Relaxed structures: Fm-3m LiF(100) on P4/nmm AcOCl(001)

5 cells of LiF(100) on 2 of AcOCl(001), with [031] along [110]; the film is strained by −4.4% and −4.4% in the plane and +3.5% along its normal. The learned potential PET-MAD placed the film on the substrate, for up to three pairs of terminations. DFT then relaxed up to 6 Å on each side of the interface, with the rest of the substrate held and the rest of the film rigid, and the same atoms of each slab alone.

The interface (12 Ac, 12 Cl, 45 F, 45 Li and 12 O atoms), relaxed in r2SCAN+rVV10:
126
Lattice="4.2392 4.2392 0 -4.2392 4.2392 0 0 0 51.2" pbc="T T F"
Cl -2.13 4.247 6.553
Cl 2.109 4.247 6.553
Ac 0.002 2.123 7.914
Ac 0.002 6.362 7.914
O -2.117 2.123 9.167
O 2.122 2.123 9.167
O -4.233 4.242 9.167
O 0.006 4.242 9.167
Ac -2.121 4.242 10.428
Ac 2.118 4.242 10.428
Cl 0 2.12 11.733
Cl 0 6.359 11.733
Cl -2.12 4.239 13.603
Cl 2.12 4.239 13.603
Ac 0 2.12 14.944
Ac 0 6.359 14.944
O 0 0 16.212
O -2.12 2.12 16.212
O 2.12 2.12 16.212
O 0 4.239 16.212
Ac -2.12 4.239 17.481
Ac 2.12 4.239 17.481
Cl 0 2.12 18.821
Cl 0 6.359 18.821
Cl -2.12 4.239 20.691
Cl 2.12 4.239 20.691
Ac 0.019 2.092 22.002
Ac 0.013 6.332 22.002
O 0.019 8.447 23.248
O 0.017 4.21 23.261
O -2.102 6.327 23.259
O 2.138 6.329 23.252
Ac 2.142 4.209 24.485
Ac -2.096 4.195 24.555
Cl 0.026 2.037 25.765
Cl 0.027 6.34 25.77
F -1.913 3.884 27.651
Li -1.018 2.135 28.173
Li 0.628 7.188 28.184
Li -0.215 4.695 28.306
Li -2.772 5.524 28.339
F 1.532 5.517 28.33
F -0.2 0.397 28.381
F 0.638 3.017 28.453
Li 2.347 3.814 28.548
F -1.091 6.354 28.472
Li -0.194 0.429 30.375
F -1.062 2.137 30.403
Li 0.634 2.957 30.399
F -0.22 4.654 30.409
F -2.738 5.481 30.41
Li 1.49 5.526 30.373
Li -1.035 6.355 30.404
F 0.675 7.215 30.399
F 2.342 3.824 30.462
Li -1.895 3.806 30.58
F -0.193 0.417 32.471
Li -1.043 2.099 32.474
F 0.646 2.96 32.467
F -1.891 3.809 32.49
Li 2.346 3.813 32.454
Li -0.185 4.661 32.476
Li -2.745 5.514 32.475
F 1.497 5.511 32.472
F -1.046 6.349 32.467
Li 0.64 7.198 32.477
Li -0.197 0.416 34.524
F -1.045 2.112 34.524
Li 0.651 2.96 34.524
Li -1.893 3.808 34.524
F 2.347 3.808 34.524
F -0.197 4.656 34.524
F -2.74 5.503 34.524
Li 1.499 5.504 34.524
Li -1.045 6.351 34.524
F 0.651 7.199 34.524
F -0.197 0.416 36.577
Li -1.045 2.112 36.577
F 0.651 2.96 36.577
F -1.893 3.808 36.577
Li 2.347 3.808 36.577
Li -0.197 4.656 36.577
Li -2.74 5.503 36.577
F 1.499 5.504 36.577
F -1.045 6.351 36.577
Li 0.651 7.199 36.577
Li -0.197 0.416 38.63
F -1.045 2.112 38.63
Li 0.651 2.96 38.63
Li -1.893 3.808 38.63
F 2.347 3.808 38.63
F -0.197 4.656 38.63
F -2.74 5.503 38.63
Li 1.499 5.504 38.63
Li -1.045 6.351 38.63
F 0.651 7.199 38.63
F -0.197 0.416 40.683
Li -1.045 2.112 40.683
F 0.651 2.96 40.683
F -1.893 3.808 40.683
Li 2.347 3.808 40.683
Li -0.197 4.656 40.683
Li -2.74 5.503 40.683
F 1.499 5.504 40.683
F -1.045 6.351 40.683
Li 0.651 7.199 40.683
Li -0.195 0.416 42.747
F -1.042 2.112 42.745
Li 0.653 2.96 42.747
Li -1.89 3.808 42.747
F 2.349 3.808 42.745
F -0.194 4.656 42.745
F -2.738 5.504 42.745
Li 1.501 5.503 42.747
Li -1.043 6.351 42.747
F 0.654 7.2 42.745
Li -1.042 2.111 44.748
Li 2.349 3.806 44.748
Li -0.194 4.654 44.748
Li -2.738 5.502 44.748
Li 0.653 7.197 44.748
F -0.193 0.417 44.831
F 0.655 2.961 44.831
F -1.889 3.808 44.831
F 1.503 5.504 44.831
F -1.041 6.352 44.831

The strained slab of Fm-3m LiF(100) alone (45 F and 45 Li atoms), relaxed in r2SCAN+rVV10:
90
Lattice="4.2392 4.2392 0 -4.2392 4.2392 0 0 0 30.24" pbc="T T F"
F -0.175 0.382 6.885
Li -1.023 2.078 6.944
F 0.673 2.925 6.886
F -1.87 3.773 6.884
Li 2.369 3.773 6.941
Li -0.175 4.621 6.944
Li -2.718 5.468 6.943
F 1.521 5.469 6.885
F -1.022 6.317 6.886
Li 0.674 7.165 6.944
Li -0.175 0.382 8.948
Li 0.673 2.925 8.946
Li 1.521 5.469 8.949
Li -1.023 6.317 8.946
F -1.023 2.078 8.959
Li -1.871 3.773 8.953
F 2.369 3.773 8.959
F -0.175 4.621 8.959
F -2.719 5.469 8.959
F 0.673 7.165 8.959
F -0.176 0.382 11.015
Li -1.023 2.078 11.014
F 0.672 2.926 11.015
F -1.871 3.774 11.014
Li 2.368 3.773 11.015
Li -0.175 4.622 11.014
Li -2.72 5.47 11.015
F 1.52 5.469 11.015
F -1.024 6.317 11.015
Li 0.671 7.165 11.014
Li -0.177 0.383 13.069
F -1.024 2.078 13.069
Li 0.671 2.926 13.069
Li -1.872 3.774 13.069
F 2.367 3.774 13.069
F -0.177 4.622 13.069
F -2.72 5.47 13.069
Li 1.519 5.47 13.069
Li -1.024 6.317 13.069
F 0.671 7.165 13.069
F -0.177 0.383 15.122
Li -1.024 2.078 15.122
F 0.671 2.926 15.122
F -1.872 3.774 15.122
Li 2.367 3.774 15.122
Li -0.177 4.622 15.122
Li -2.72 5.47 15.122
F 1.519 5.47 15.122
F -1.024 6.317 15.122
Li 0.671 7.165 15.122
Li -0.177 0.383 17.175
F -1.024 2.078 17.175
Li 0.671 2.926 17.175
Li -1.872 3.774 17.175
F 2.367 3.774 17.175
F -0.177 4.622 17.175
F -2.72 5.47 17.175
Li 1.519 5.47 17.175
Li -1.024 6.317 17.175
F 0.671 7.165 17.175
F -0.177 0.383 19.228
Li -1.024 2.078 19.228
F 0.671 2.926 19.228
F -1.872 3.774 19.228
Li 2.367 3.774 19.228
Li -0.177 4.622 19.228
Li -2.72 5.47 19.228
F 1.519 5.47 19.228
F -1.024 6.317 19.228
Li 0.671 7.165 19.228
Li -0.175 0.383 21.293
F -1.022 2.079 21.291
Li 0.673 2.926 21.293
Li -1.87 3.774 21.293
F 2.369 3.774 21.291
F -0.174 4.622 21.291
F -2.717 5.47 21.291
Li 1.521 5.47 21.293
Li -1.022 6.317 21.293
F 0.674 7.166 21.291
Li -1.022 2.077 23.293
Li 2.369 3.772 23.293
Li -0.174 4.62 23.293
Li -2.718 5.468 23.293
Li 0.674 7.164 23.293
F -0.173 0.383 23.376
F 0.675 2.927 23.376
F -1.869 3.775 23.376
F 1.523 5.47 23.376
F -1.021 6.318 23.376
